Relaxed structures: P63/mmc Ti(10-11) on Fm-3m BaO(100)

3 cells of Ti(10-11) on 3 of BaO(100), with [2-1-1-3] along [001]; the film is strained by +1.9% and −3.6% in the plane and +1.0% along its normal. The learned potential PET-MAD placed the film on the substrate, for up to three pairs of terminations. DFT then relaxed up to 6 Å on each side of the interface, with the rest of the substrate held and the rest of the film rigid, and the same atoms of each slab alone.

The interface (Ba21O21Ti36), relaxed in r2SCAN+rVV10:
78
Lattice="3.9007 3.9007 0 -7.8013 3.9007 0 0 0 44.8" pbc="T T F"
Ba -3.901 3.9 7.219
Ba 0 3.9 7.219
Ba 3.9 3.9 7.219
O -1.955 1.942 7.357
O -5.856 5.843 7.357
O -1.955 5.843 7.357
O -0.007 0.004 9.891
Ba -1.947 1.954 9.949
Ba 1.953 1.954 9.949
O -3.908 3.905 9.891
O -0.007 3.905 9.891
Ba -1.947 5.855 9.949
Ba 0 0 12.729
O -1.95 1.95 12.729
O 1.95 1.95 12.729
Ba -3.901 3.901 12.729
Ba 0 3.901 12.729
O -1.95 5.851 12.729
O 0 0 15.487
Ba -1.95 1.95 15.487
Ba 1.95 1.95 15.487
O -3.901 3.901 15.487
O 0 3.901 15.487
Ba -1.95 5.851 15.487
Ba 0 0 18.245
O -1.95 1.95 18.245
O 1.95 1.95 18.245
Ba -3.901 3.901 18.245
Ba 0 3.901 18.245
O -1.95 5.851 18.245
O -3.928 3.872 20.945
Ba -1.906 1.986 20.976
Ba 1.963 1.968 20.979
O -7.783 3.908 20.99
O 0.032 3.922 20.955
Ba -1.999 5.799 20.964
Ba -4.177 3.688 23.626
Ba -7.725 3.968 23.715
Ba 0.204 4.064 23.655
O -1.77 2.18 23.815
O -2.224 5.538 23.854
O -5.731 5.947 23.929
Ti -1.706 2.406 25.693
Ti -2.338 5.289 25.725
Ti -5.697 5.977 25.844
Ti 0.148 0.209 26.559
Ti -4.485 3.289 26.638
Ti 0.348 4.377 26.6
Ti -4.05 5.505 28.197
Ti -2.645 2.707 28.364
Ti 2.385 3.928 28.436
Ti 0.174 2.382 28.543
Ti -1.216 5.137 28.59
Ti -6.311 3.891 28.797
Ti -4.346 3.36 30.538
Ti 0.772 4.655 30.519
Ti 2.098 2.11 30.598
Ti -0.283 0.616 30.904
Ti -1.583 3.217 30.904
Ti -2.884 5.817 30.904
Ti 0.431 2.761 32.798
Ti -6.07 4.061 32.798
Ti -0.869 5.361 32.798
Ti -1.979 1.308 33.141
Ti -3.279 3.909 33.141
Ti -4.58 6.509 33.141
Ti 0.043 0.864 35.019
Ti -1.257 3.464 35.019
Ti -2.557 6.064 35.019
Ti -3.671 1.973 35.437
Ti 1.53 3.274 35.437
Ti -4.971 4.574 35.437
Ti -1.591 1.603 37.122
Ti -2.891 4.204 37.122
Ti -4.192 6.804 37.122
Ti 1.184 1.456 37.49
Ti -5.317 2.757 37.49
Ti -0.116 4.057 37.49

The strained slab of P63/mmc Ti(10-11) alone (Ti36), relaxed in r2SCAN+rVV10:
36
Lattice="3.9007 3.9007 0 -7.8013 3.9007 0 0 0 25.6" pbc="T T F"
Ti -0.977 2.007 7.111
Ti -2.276 4.607 7.111
Ti -3.577 7.207 7.11
Ti -4.701 3.047 7.499
Ti 0.5 4.348 7.499
Ti -6.002 5.647 7.501
Ti -2.616 2.76 9.238
Ti 2.585 4.061 9.238
Ti -3.916 5.36 9.239
Ti 0.183 2.516 9.613
Ti -6.319 3.814 9.613
Ti -1.117 5.115 9.613
Ti -4.326 3.371 11.507
Ti 0.875 4.671 11.507
Ti -5.626 5.972 11.506
Ti -0.241 0.609 11.85
Ti -1.541 3.209 11.85
Ti -2.841 5.81 11.85
Ti 0.473 2.753 13.744
Ti -6.028 4.053 13.744
Ti -0.827 5.354 13.744
Ti -1.937 1.301 14.087
Ti -3.237 3.901 14.087
Ti -4.537 6.502 14.087
Ti 0.085 0.856 15.965
Ti -1.215 3.456 15.965
Ti -2.515 6.057 15.965
Ti -3.629 1.966 16.382
Ti 1.572 3.266 16.382
Ti -4.929 4.566 16.382
Ti -1.549 1.596 18.068
Ti -2.849 4.196 18.068
Ti -4.149 6.797 18.068
Ti 1.226 1.449 18.436
Ti -5.275 2.749 18.436
Ti -0.074 4.049 18.436
